Relaxed structures: amorphous SiO2/HfO2 with an oxide layer of 50% Ho and 50% Mo

Each slab has the added oxide between SiO2 below and HfO2 above. Learned potentials melted, quenched and relaxed it. DFT then relaxed only its middle, for up to 12 steps.

A slab (Hf24Ho4Mo4O114Si24), relaxed in r2SCAN:
170
Lattice="10.5 0 0 0 10.5 0 0 0 30" pbc="T T F"
O 7.008 1.477 5.321
O 7.602 4.289 5.354
O 7.91 9.407 5.407
O 3.692 1.853 5.522
O 3.615 4.779 5.622
O 8.846 6.849 5.58
O 2.352 7.379 5.697
O 5.194 10.15 5.725
O 0.074 8.82 5.93
O 2.514 9.981 6.024
Si 6.789 10.482 5.966
Si 7.038 2.917 6.091
Si 9.007 8.393 6.133
Si 7.943 5.652 6.227
Si 3.836 0.393 6.275
Si 3.943 3.288 6.276
Si 2.973 6.073 6.444
Si 1.629 8.667 6.418
O 6.534 6.389 6.539
O 5.534 3.272 6.632
O 1.665 5.462 7.196
O 8.116 2.613 7.257
O 2.869 3.189 7.506
O 4.109 6.675 7.45
O 8.678 5.124 7.591
O 6.96 10.434 7.587
O 8.649 8.45 7.731
O 0.127 3.354 7.809
O 3.984 0.674 7.881
Si 5.672 6.67 7.87
Si 1.584 4.051 7.974
O 1.655 8.47 8.044
Si 9.042 3.619 8.105
Si 7.398 9.168 8.507
O 6.181 8.06 8.566
O 5.913 5.393 8.838
Si 3.449 0.615 9.429
O 2.063 1.394 9.61
O 1.591 4.356 9.614
Si 2.08 8.47 9.574
O 9.095 3.243 9.671
O 3.298 9.511 9.82
O 2.278 6.915 9.97
O 7.632 9.703 9.953
O 6.255 3.328 10.157
Si 6.362 4.941 10.339
O 4.678 1.198 10.42
O 0.794 8.927 10.425
Ho 0.415 2.366 10.563
Si 1.487 5.676 10.638
O 7.772 5.673 10.594
O 9.68 0.327 11.015
O 10.401 5.842 10.982
Si 5.829 2.096 11.082
Si 8.09 10.484 11.242
O 7.223 1.325 11.512
O 5.47 5.187 11.737
Si 8.943 5.683 11.734
Si 0.389 9.839 11.656
O 2.324 5.333 11.942
O 1.504 0.362 12.16
O 1.551 3.007 12.356
O 7.837 9.51 12.464
O 5.526 2.73 12.598
O 8.788 4.346 12.615
O 8.675 6.972 12.695
O 10.328 8.957 12.864
Si 5.138 4.279 13.048
O 9.846 1.741 13.244
Si 2.068 4.301 13.225
Si 8.816 8.481 13.27
Ho 8.084 2.701 13.719
O 3.668 4.345 13.688
Hf 1.155 1.452 13.802
O 0.918 5.372 13.911
O 6.08 4.467 14.414
O 3.024 10.358 14.695
O 1.726 3.235 14.771
O 8.481 8.744 14.78
O 0.339 0.236 15.25
O 5.871 7.003 15.201
O 9.231 3.687 15.324
Mo 10.344 5.024 15.346
O 9.33 6.385 15.604
O 8.263 1.155 15.691
Si 5.706 5.51 15.696
Ho 7.631 7.631 16.311
Mo 3.307 10.26 16.401
Mo 9.664 0.582 16.549
O 4.388 5.001 16.56
Ho 2.667 3.593 16.733
O 3.232 1.494 16.814
O 0.823 5.064 16.847
O 4.872 9.512 16.922
O 6.762 5.471 16.988
O 0.259 1.99 17.071
O 2.035 9.301 17.203
O 9.613 9.37 17.244
O 7.08 8.013 18.394
O 9.043 0.941 18.558
Hf 5.461 5.273 18.588
O 1.686 7.009 18.618
O 6.511 0.529 18.721
O 4.237 3.437 18.693
O 1.609 3.708 18.722
O 9.619 7.104 18.71
Hf 0.522 8.724 18.685
O 6.629 3.386 18.789
O 4.547 7.159 18.795
O 9.51 3.847 18.858
Hf 5.436 9.071 18.99
O 1.038 0.208 19.074
O 4.148 0.459 19.091
Hf 0.234 2.083 19.126
Hf 0.348 5.461 19.077
Mo 5.569 1.955 19.386
O 7.025 5.635 19.91
Hf 8.137 7.427 20.096
Hf 8.163 0.256 20.233
Hf 3.004 7.134 20.216
Hf 2.898 3.741 20.324
Hf 8.145 3.881 20.265
Hf 2.614 0.123 20.367
O 1.73 8.768 20.412
O 9.485 9.112 20.445
O 6.896 9.137 20.527
O 1.791 2.017 20.605
O 1.726 5.446 20.59
O 4.3 5.357 20.608
O 6.855 1.957 20.727
O 9.461 5.521 20.747
O 4.204 8.945 20.682
O 9.441 2.027 20.78
O 4.378 2.173 20.809
O 8.367 0.249 22.393
O 3.117 0.266 22.394
O 8.367 3.75 22.388
O 3.118 3.76 22.387
O 3.117 7.268 22.39
O 8.367 7.252 22.391
O 0.397 0.259 22.589
O 5.647 0.257 22.586
O 0.396 3.757 22.589
O 5.646 3.757 22.583
O 0.395 7.262 22.59
O 5.646 7.26 22.585
Hf 4.531 2.008 22.872
Hf 9.782 2.006 22.875
Hf 4.535 5.509 22.869
Hf 9.784 5.506 22.874
Hf 4.53 9.009 22.876
Hf 9.78 9.009 22.878
Hf 1.867 0.262 23.98
Hf 7.116 0.252 23.977
Hf 1.872 3.759 23.975
Hf 7.119 3.752 23.973
Hf 1.869 7.262 23.977
Hf 7.118 7.253 23.976
O 3.165 2.015 24.349
O 8.412 2.001 24.346
O 3.168 5.512 24.341
O 8.416 5.496 24.346
O 0.722 2.011 24.405
O 5.97 2.005 24.4
O 0.727 5.511 24.4
O 5.974 5.506 24.397
O 0.72 9.014 24.406
O 3.163 9.013 24.351
O 5.969 9.005 24.404
O 8.412 8.997 24.352

A slab (Hf24Ho4Mo4O114Si24), relaxed in r2SCAN:
170
Lattice="10.5 0 0 0 10.5 0 0 0 30" pbc="T T F"
O 9.705 2.914 5.246
O 0.666 5.363 5.164
O 2.442 7.147 5.533
O 4.953 0.424 5.604
O 10.183 0.298 5.673
O 7.594 1.298 5.684
O 0.193 8.203 5.77
O 2.316 9.972 5.77
Si 9.18 1.547 6.022
Si 10.303 4.247 5.979
O 4.221 5.457 6.012
Si 0.956 6.766 5.987
O 5.508 2.968 6.139
O 4.506 8.368 6.232
Si 0.749 9.684 6.236
Si 6.073 1.426 6.286
O 6.653 5.391 6.277
Si 3.874 9.891 6.307
O 9.153 5.271 6.438
Si 3.725 6.947 6.469
Si 5.353 4.503 6.657
O 0.578 3.699 7.3
Si 7.882 5.614 7.283
O 9.308 1.839 7.621
O 0.909 6.389 7.586
O 6.154 0.969 7.852
O 7.91 7.113 7.933
O 0.769 9.697 7.869
O 3.804 10.355 7.871
O 3.369 6.848 8.066
O 5.13 4.514 8.278
Si 10.492 2.656 8.396
O 7.689 4.542 8.504
Si 4.909 0.551 8.821
O 1.204 1.643 8.774
Si 2.011 6.292 8.772
Si 0.735 0.121 9.212
Si 6.33 4.675 9.399
O 2.431 4.917 9.478
Si 7.805 7.017 9.543
O 4.23 1.788 9.56
O 9.616 0.044 9.692
O 9.996 3.308 9.782
O 5.453 10.012 9.932
O 6.458 6.229 9.951
O 1.251 7.183 9.954
O 7.617 8.589 10.031
O 9.181 6.514 10.194
O 1.582 10.235 10.537
O 6.531 3.721 10.626
Si 8.839 9.641 10.763
Si 2.991 4.9 11.022
Si 10.474 7.188 10.95
Si 4.207 2.148 11.145
Si 6.325 9.31 11.058
O 4.082 3.749 11.214
Si 9.745 2.773 11.309
O 8.299 2.076 11.37
O 3.664 6.336 11.383
O 9.919 8.655 11.398
O 0.357 1.695 11.723
O 7.604 10.137 11.704
O 5.618 1.657 11.784
Si 1.598 0.66 11.937
O 3.005 1.445 11.903
Si 6.878 2.698 11.86
O 1.726 4.379 11.852
O 5.536 8.294 11.937
O 9.725 4.04 12.338
O 0.245 6.454 12.339
Si 0.536 4.914 12.774
Mo 4.569 6.888 13.049
O 6.995 3.301 13.299
O 5.977 5.978 13.343
O 1.464 10.414 13.33
O 3.322 5.649 13.764
O 0.843 4.808 14.311
O 4.365 8.053 14.342
Ho 7.654 4.803 14.592
O 8.052 7.026 14.714
O 0.772 1.99 14.964
O 3.327 0.41 15.156
Mo 1.538 0.414 15.314
O 6.82 9.602 15.278
Mo 2.374 5.538 15.43
O 0.21 9.696 15.474
O 1.466 7.048 15.621
O 8.959 3.604 15.905
Mo 7.526 8.16 15.947
O 6.291 4.411 16.098
O 3.856 5.844 16.282
Ho 4.565 9.545 16.308
O 1.768 4.319 16.599
Hf 0.092 2.873 16.789
Ho 7.172 2.59 16.878
O 6.134 7.553 16.884
O 2.281 9.397 16.929
Hf 0.563 8.276 16.962
O 8.961 8.361 17
O 1.429 1.228 17.164
O 5.696 0.758 17.286
O 9.151 1.56 17.562
Ho 5.441 5.525 17.958
O 0.778 6.85 18.398
O 7.022 3.914 18.534
O 0.446 3.858 18.627
O 4.12 9.37 18.629
O 3.811 4.155 18.736
O 3.604 6.699 18.696
O 0.286 9.377 18.697
Hf 2.163 0.036 18.804
O 7.435 9.837 19.041
Hf 2.098 5.38 19.072
Hf 5.537 0.259 19.224
Hf 9.288 0.307 19.185
O 3.582 1.278 19.498
O 0.702 1.157 19.766
O 5.912 7.078 19.787
O 9.053 7.105 20.141
O 5.917 1.925 20.219
Hf 3.945 7.95 20.207
O 8.803 1.896 20.258
Hf 4.081 3.05 20.342
Hf 0.354 7.92 20.304
Hf 0.16 2.982 20.395
Hf 7.387 3.404 20.387
Hf 7.445 8.211 20.371
O 2.213 9.31 20.549
O 2.104 3.943 20.741
O 2.014 6.684 20.651
O 5.601 4.344 20.895
O 9.159 4.306 20.889
O 5.543 9.423 20.859
O 9.271 9.537 20.867
O 0.38 3.026 22.494
O 3.883 3.023 22.489
O 7.382 3.027 22.488
O 0.389 8.276 22.475
O 3.883 8.275 22.486
O 7.382 8.277 22.479
O 0.387 0.306 22.672
O 3.888 0.302 22.685
O 7.385 0.305 22.679
O 0.388 5.551 22.678
O 3.886 5.551 22.679
O 7.386 5.554 22.677
Hf 2.137 4.436 22.972
Hf 5.636 4.437 22.968
Hf 9.135 4.439 22.973
Hf 2.135 9.688 22.964
Hf 5.636 9.689 22.969
Hf 9.136 9.692 22.958
Hf 0.385 1.771 24.073
Hf 3.887 1.774 24.074
Hf 7.386 1.776 24.072
Hf 0.389 7.028 24.062
Hf 3.887 7.022 24.069
Hf 7.387 7.027 24.064
O 2.135 3.068 24.448
O 5.634 3.068 24.443
O 9.129 3.072 24.45
O 2.13 8.32 24.439
O 5.639 8.317 24.441
O 9.137 8.322 24.429
O 2.132 0.625 24.493
O 5.639 0.626 24.5
O 9.138 0.628 24.49
O 2.138 5.878 24.494
O 5.637 5.876 24.492
O 9.138 5.882 24.492

A slab (Hf24Ho4Mo4O114Si24), relaxed in r2SCAN:
170
Lattice="10.5 0 0 0 10.5 0 0 0 30" pbc="T T F"
O 9.567 7.525 5.14
O 6.724 8.22 5.119
O 1.742 6.793 5.596
O 4.538 7.1 5.64
Si 8.147 7.855 5.908
Si 0.199 6.823 6.118
Si 5.357 8.448 6.057
O 7.968 3.675 6.289
O 10.166 5.298 6.368
Si 3.17 6.574 6.368
O 4.016 9.436 6.399
O 6.979 1.038 6.581
O 5.403 3.307 6.569
O 3.407 5.007 6.62
O 8.493 9.266 6.69
O 7.877 6.436 6.753
Si 6.842 2.643 6.917
Si 8.683 5.002 6.974
O 6.141 8.973 7.414
Si 7.304 10.127 7.402
Si 4.506 4.257 7.535
O 0.11 7.643 7.52
O 3.148 7.397 7.773
Si 3.329 9.028 7.847
O 1.824 9.548 8.097
O 5.345 5.358 8.449
O 6.963 2.756 8.526
O 3.683 3.305 8.546
O 8.854 4.557 8.547
Si 0.592 8.653 8.684
O 7.638 0.006 8.928
O 9.391 1.949 9.174
O 4.172 9.455 9.163
O 10.077 9.801 9.167
Si 8.345 3.174 9.265
Si 5.095 5.898 10.03
Si 9.988 0.652 10.062
Si 3.3 3.446 10.133
O 1.023 7.914 10.084
O 8.066 8.178 10.199
Si 7.621 9.748 10.359
O 1.796 3.898 10.523
O 4.518 7.396 10.546
Si 4.591 9.067 10.625
O 1.012 0.78 10.706
O 4.258 4.674 10.698
O 6.562 5.985 10.675
O 3.451 1.962 10.783
O 8.067 3.396 10.809
O 6.103 9.614 10.984
O 8.758 0.171 11.111
O 9.064 5.824 11.082
Si 7.844 6.851 11.082
Si 2.507 0.804 11.454
O 3.538 9.98 11.499
Si 1.008 7.588 11.696
Si 8.82 4.373 11.85
O 1.056 6.006 11.86
Si 1.259 4.428 11.986
O 10.279 3.781 12.212
O 10.104 8.206 12.355
O 2.177 8.155 12.607
O 7.623 7.375 12.667
O 2.167 1.147 12.979
O 7.795 4.59 13.016
O 2.235 4.092 13.212
Si 8.918 8.131 13.413
O 8.333 9.403 14.145
Ho 6.558 5.766 14.164
O 4.478 6.212 14.209
Ho 3.522 8.181 14.19
Si 2.052 1.082 14.59
O 5.591 3.792 14.632
O 9.325 7.016 14.622
Ho 3.396 4.332 14.884
O 0.514 1.49 14.987
O 5.343 9.241 15.004
O 2.571 10.1 15.071
O 3.116 2.059 15.366
O 5.936 1.248 15.482
O 8.166 4.002 15.46
Hf 7.068 10.041 15.621
O 8.326 1.471 15.735
Mo 6.824 2.954 15.711
O 2.291 6.662 15.712
Si 9.93 1.551 16.198
O 7.229 6.324 16.242
Mo 8.848 6.95 16.396
Ho 4.208 0.268 16.486
O 8.361 8.612 16.827
O 0.212 8.15 16.904
O 10.087 0.19 17.025
O 10.201 2.85 17.162
O 6.202 3.49 17.248
Mo 1.819 7.443 17.206
O 2.889 4.067 17.334
O 9.883 5.789 17.308
O 2.872 8.863 17.365
O 6.179 9.892 17.433
O 2.452 6.365 18.53
Hf 9.701 4.016 18.647
Hf 9.948 9.576 18.607
O 4.099 0.419 18.824
O 8.037 2.846 18.919
O 8.229 0.15 19.04
Mo 3.08 4.259 19.035
O 8.005 5.325 18.979
O 4.689 5.405 19.021
O 1.206 0.155 19.073
O 4.574 3.027 19.085
O 4.684 8.393 19.231
Hf 6.396 4.014 19.326
O 1.142 4.572 19.324
O 0.922 8.139 19.321
Hf 6.628 9.291 19.303
O 8.516 8.164 19.368
Hf 2.856 9.345 19.52
O 2.613 2.699 20.218
O 10.016 2.676 20.301
Hf 4.555 1.498 20.444
Hf 8.199 1.519 20.467
Hf 1.312 6.465 20.467
Hf 8.073 6.594 20.528
Hf 4.664 6.837 20.542
Hf 1.043 1.424 20.59
O 6.27 0.095 20.833
O 6.371 2.573 20.751
O 6.456 7.813 20.787
O 3.004 5.317 20.929
O 9.928 5.765 20.943
O 2.882 7.849 20.917
O 9.889 0.157 21.02
O 6.383 5.319 20.996
O 2.913 0.195 21.072
O 4.658 1.297 22.649
O 8.151 1.303 22.65
O 1.155 6.545 22.645
O 4.65 6.548 22.647
O 8.15 6.551 22.644
O 1.146 1.296 22.652
O 1.152 4.016 22.841
O 4.651 4.018 22.837
O 8.151 4.023 22.845
O 1.149 9.268 22.842
O 4.651 9.27 22.846
O 8.15 9.273 22.841
Hf 2.901 5.134 23.128
Hf 6.4 5.137 23.127
Hf 9.902 5.135 23.127
Hf 2.9 10.382 23.133
Hf 6.401 10.389 23.134
Hf 9.9 10.388 23.134
Hf 1.15 2.549 24.235
Hf 4.652 2.551 24.232
Hf 8.151 2.55 24.236
Hf 1.149 7.796 24.23
Hf 4.65 7.797 24.233
Hf 8.149 7.801 24.229
O 2.903 1.254 24.602
O 6.405 1.256 24.61
O 9.898 1.255 24.61
O 2.901 6.502 24.603
O 6.399 6.505 24.602
O 9.903 6.504 24.599
O 2.901 3.696 24.658
O 6.398 3.699 24.656
O 9.902 3.698 24.659
O 2.897 8.944 24.661
O 6.401 8.946 24.659
O 9.899 8.945 24.658

A slab (Hf24Ho4Mo4O114Si24), relaxed in r2SCAN:
170
Lattice="10.5 0 0 0 10.5 0 0 0 30" pbc="T T F"
O 8.241 4.316 5.224
O 0.232 5.026 5.343
O 5.349 4.508 5.356
O 10.277 2.437 5.745
O 2.716 5.594 5.757
O 0.695 7.567 5.813
Si 9.689 3.949 5.929
Si 6.854 4.629 6.038
O 0.072 10.287 5.992
O 8.18 1.117 6.185
Si 1.188 6.043 6.16
O 2.595 9.152 6.172
Si 3.985 4.705 6.282
O 5.634 1.477 6.405
Si 9.772 1.103 6.543
O 3.477 3.138 6.52
O 6.851 6.189 6.548
Si 0.996 9.025 6.48
O 5.046 8.304 6.985
Si 7.044 1.832 7.1
Si 4.295 1.884 7.217
O 6.988 3.467 7.19
Si 3.743 9.258 7.321
O 3.729 0.395 7.535
O 4.532 5.652 7.532
Si 5.669 6.847 7.487
O 9.613 4.097 7.556
O 0.929 5.877 7.771
O 0.747 9.041 8.091
O 9.845 1.242 8.195
O 7.288 1.22 8.596
O 4.702 2.615 8.602
Si 10.188 5.199 8.595
O 3.22 8.6 8.714
O 8.946 6.193 8.879
O 6.398 7.083 8.913
Si 8.693 1.191 9.365
Si 1.704 8.923 9.445
Si 7.714 6.67 9.824
O 0.28 4.489 9.889
Si 4.507 2.534 10.184
O 8.98 2.507 10.247
O 1.451 10.372 10.206
O 5.755 9.359 10.323
O 8.461 10.448 10.37
O 3.425 1.384 10.487
O 1.888 7.876 10.619
O 3.894 3.918 10.746
O 8.023 8.005 10.656
Si 10.232 3.317 10.847
Si 7.246 9.433 10.843
O 5.915 2.203 10.944
O 7.574 5.472 10.962
Si 1.991 1.081 11.131
O 0.938 2.312 11.139
Ho 4.105 8.039 11.078
O 4.663 6.162 11.839
O 9.629 4.098 12.131
Si 4.215 4.683 12.153
Si 8.408 5.159 12.318
O 7.104 9.792 12.476
Si 5.94 2.276 12.57
O 2.265 0.87 12.721
O 9.075 6.607 12.791
O 5.265 3.69 12.943
O 4.539 8.91 12.976
O 5.129 1.003 13.132
O 2.96 4.6 13.201
O 7.424 2.197 13.272
Si 5.633 9.963 13.377
O 7.649 4.637 13.626
O 0.059 0.24 13.946
O 0.805 7.995 13.854
Ho 8.475 0.167 14.102
Si 1.442 0.972 14.098
Mo 10.225 6.771 14.214
O 0.578 5.237 14.354
Si 7.833 3.305 14.608
O 1.213 2.52 14.742
O 6.364 9.967 14.825
Hf 2.279 4.32 14.963
O 8.81 2.027 15.173
O 2.391 0.282 15.298
O 6.359 3.068 15.416
O 8.697 4.238 15.799
O 9.423 7.03 15.807
O 3.082 6.05 15.884
O 3.704 3.27 16.063
O 5.931 5.814 16.11
O 8.684 9.729 16.056
Hf 10.205 2.831 16.414
O 4.73 8.389 16.41
O 1.045 8.666 16.405
Mo 4.537 6.691 16.683
Mo 5.236 2.769 16.8
O 5.358 1.074 16.943
O 1.034 4.336 16.851
Mo 1.739 10.194 16.925
Ho 6.591 9.599 16.978
O 0.702 1.196 17.106
Ho 7.862 5.542 17.307
Hf 9.457 8.551 17.359
O 7.573 7.692 17.567
O 6.5 3.738 17.844
O 3.127 10.08 18.034
O 9.508 3.386 18.303
O 9.676 6.418 18.549
O 4.532 6.477 18.472
O 0.424 9.616 18.466
O 8.413 9.958 18.63
O 4.348 2.935 18.736
Hf 0.628 4.908 18.758
O 5.814 10.037 19.161
O 2.042 5.957 19.485
O 1.293 3.244 19.752
Hf 6.116 3.541 19.806
O 7.369 5.127 19.796
O 7.51 2.081 20.11
Hf 4.015 9.991 20.082
Hf 9.395 2.812 20.231
O 2.472 8.544 20.207
O 2.336 0.783 20.286
Hf 3.083 2.641 20.318
Hf 3.626 6.68 20.311
Hf 0.86 9.757 20.317
Hf 7.479 10.098 20.25
Hf 8.643 6.656 20.36
O 7.488 8.184 20.595
O 9.931 4.775 20.736
O 10.106 1.038 20.786
O 4.777 1.353 20.839
O 4.601 4.657 20.776
O 10.159 8.197 20.838
O 4.815 8.245 20.853
O 3.502 2.98 22.433
O 8.751 2.973 22.433
O 3.501 6.475 22.433
O 8.75 6.477 22.433
O 3.5 9.974 22.431
O 8.75 9.976 22.434
O 0.781 2.975 22.629
O 6.03 2.975 22.631
O 0.779 6.471 22.63
O 6.029 6.477 22.628
O 0.777 9.973 22.629
O 6.03 9.976 22.63
Hf 4.918 1.224 22.913
Hf 10.166 1.225 22.915
Hf 4.916 4.726 22.916
Hf 10.166 4.722 22.916
Hf 4.916 8.226 22.915
Hf 10.165 8.222 22.915
Hf 2.254 2.974 24.019
Hf 7.503 2.974 24.02
Hf 2.253 6.472 24.019
Hf 7.502 6.475 24.018
Hf 2.252 9.973 24.016
Hf 7.504 9.975 24.02
O 1.109 1.225 24.442
O 3.55 1.226 24.384
O 6.358 1.224 24.445
O 8.8 1.228 24.391
O 1.107 4.723 24.445
O 3.55 4.728 24.391
O 6.356 4.726 24.443
O 8.797 4.726 24.388
O 1.109 8.223 24.439
O 3.55 8.225 24.39
O 6.359 8.227 24.442
O 8.801 8.225 24.391

A slab (Hf24Ho4Mo4O114Si24), relaxed in r2SCAN:
170
Lattice="10.5 0 0 0 10.5 0 0 0 30" pbc="T T F"
O 6.974 1.133 5.179
O 1.548 0.157 5.403
O 4.211 0.313 5.36
O 9.504 0.503 5.369
O 8.792 3.213 5.369
Si 8.408 1.641 5.768
O 10.424 8.464 5.897
Si 5.689 0.572 6.03
O 9.564 5.928 6.017
Si 2.854 0.858 6.075
Si 0.152 10.073 6.062
O 3.076 2.492 6.15
Si 8.686 4.574 6.314
O 7.142 5.053 6.296
O 6.045 9.573 6.524
Si 9.586 7.378 6.794
O 4.683 4.481 6.912
O 8.088 7.968 6.893
O 5.433 1.809 7.066
Si 4.251 2.934 7.212
O 8.391 1.663 7.402
Si 5.97 5.375 7.359
O 5.741 6.997 7.438
Si 6.633 8.383 7.437
O 2.651 0.529 7.685
O 0.504 2.255 7.74
O 0.215 10.229 7.698
O 9.149 4.119 7.808
Si 9.465 2.589 8.204
Si 1.196 0.878 8.319
O 10.138 7.206 8.327
O 3.826 2.789 8.751
O 6.43 4.784 8.795
O 6.766 9.087 8.879
O 9.316 2.335 9.772
O 1.102 1.068 9.924
Si 10.234 7.092 9.977
O 5.123 0.244 10.199
Si 6.486 9.9 10.221
Si 3.526 3.244 10.251
O 2.218 4.149 10.293
Si 6.131 4.886 10.366
O 0.058 5.573 10.444
O 8.767 7.51 10.583
O 7.667 0.394 10.67
O 6.293 6.442 10.653
O 0.835 8.077 10.702
Si 10.462 1.845 10.813
O 4.731 4.2 10.762
O 2.832 9.705 10.812
Si 3.887 0.354 11.232
O 3.416 1.903 11.183
Si 1.03 4.593 11.321
O 3.202 6.977 11.346
Si 7.352 7.443 11.343
O 7.165 4.143 11.407
Si 2.31 8.277 11.405
O 6.468 8.79 11.375
O 0.352 3.148 11.646
O 9.879 0.802 11.891
Si 8.308 0.541 12.15
O 1.498 5.175 12.718
O 4.331 10.495 12.783
O 7.603 1.868 12.894
O 7.489 7.027 12.906
Mo 6.645 3.482 13.084
O 2.496 8.572 13.128
O 5.402 5.436 13.345
O 8.085 9.918 13.251
Ho 3.222 6.112 13.367
O 5.01 2.912 13.451
O 4.963 7.947 13.604
Si 3.914 9.222 13.725
Si 6.14 6.802 13.755
O 7.535 4.168 14.326
O 2.072 1.164 14.558
Ho 7.793 0.325 15.113
O 9.813 0.95 15.172
Ho 3.932 2.123 15.205
O 6.598 6.869 15.315
O 3.92 9.697 15.261
O 6.208 1.74 15.399
O 3.082 4.013 15.632
Mo 0.922 0.557 15.744
O 3.098 6.638 15.656
O 1.152 9.341 16.08
Si 2.905 5.29 16.613
O 7.453 9.211 16.557
O 6.601 4.061 16.803
Ho 3.079 8.494 16.896
Mo 6.858 7.62 16.952
Mo 6.454 2.422 17.137
O 1.286 1.37 17.264
O 8.008 1.455 17.3
O 4.694 1.751 17.363
O 1.501 5.599 17.404
O 8.174 6.586 17.432
O 5.066 7.626 17.393
O 3.969 5.179 17.855
O 3.087 10.086 18.808
O 2.874 7.416 19.043
O 6.442 2.476 19.113
O 6.704 7.734 19.095
O 9.942 10.326 19.075
O 9.974 2.305 19.224
O 9.851 5.054 19.179
O 6.544 5.216 19.247
Hf 1.024 6.266 19.208
Hf 4.837 6.328 19.224
O 9.98 7.592 19.165
O 6.425 10.462 19.168
O 2.902 2.201 19.285
Hf 4.608 0.969 19.405
Hf 8.278 0.996 19.431
Hf 1.136 1.062 19.381
Hf 8.279 6.265 19.575
O 1.422 4.768 20.52
O 4.526 4.798 20.62
Hf 2.949 8.819 20.59
Hf 10.008 8.94 20.648
Hf 2.973 3.529 20.748
Hf 9.965 3.67 20.663
Hf 6.443 3.764 20.699
Hf 6.455 9.025 20.672
O 1.302 10.06 20.77
O 4.618 10.044 20.894
O 8.233 10.055 20.901
O 8.212 4.786 21.045
O 4.75 7.522 20.995
O 4.768 2.258 21.107
O 8.166 2.278 21.072
O 1.223 7.518 21.091
O 1.161 2.271 21.151
O 8.237 7.549 21.158
O 2.958 3.419 22.784
O 6.47 3.417 22.786
O 9.966 3.419 22.786
O 2.962 8.667 22.778
O 6.47 8.667 22.78
O 9.965 8.668 22.779
O 2.961 0.89 22.978
O 6.466 0.889 22.976
O 9.963 0.891 22.981
O 2.964 6.139 22.979
O 6.462 6.138 22.975
O 9.962 6.138 22.979
Hf 1.212 2.006 23.27
Hf 4.713 2.004 23.262
Hf 8.215 2.008 23.268
Hf 1.212 7.253 23.261
Hf 4.714 7.254 23.263
Hf 8.213 7.255 23.261
Hf 2.962 4.668 24.37
Hf 6.463 4.67 24.369
Hf 9.962 4.668 24.372
Hf 2.962 9.915 24.365
Hf 6.465 9.919 24.365
Hf 9.963 9.915 24.366
O 1.215 3.372 24.746
O 4.71 3.373 24.734
O 8.218 3.373 24.745
O 1.215 8.618 24.735
O 4.714 8.622 24.734
O 8.216 8.622 24.736
O 1.212 0.561 24.796
O 4.714 0.563 24.788
O 8.212 0.565 24.795
O 1.211 5.815 24.793
O 4.714 5.815 24.796
O 8.209 5.816 24.793
